Relaxed structures: bilayer Ta2CS2

The layers stand free in vacuum.

The bilayer (2 C, 4 S and 4 Ta atoms), relaxed in r2SCAN+rVV10:
10
Lattice="3.2741 0 0 -1.6371 2.8355 0 0 0 29.16" pbc="T T F"
S 0 1.89 7.475
Ta 1.637 0.945 9.083
C 0 0 10.262
Ta 0 1.89 11.443
S 1.637 0.945 13.051
S 0 1.89 16.109
Ta 1.637 0.945 17.717
C 0 0 18.898
Ta 0 1.89 20.077
S 1.637 0.945 21.685

One layer alone (1 C, 2 S and 2 Ta atoms), relaxed in r2SCAN+rVV10:
5
Lattice="3.2741 0 0 -1.6371 2.8355 0 0 0 29.16" pbc="T T F"
S 0 1.89 16.109
Ta 1.637 0.945 17.718
C 0 0 18.897
Ta 0 1.89 20.076
S 1.637 0.945 21.685
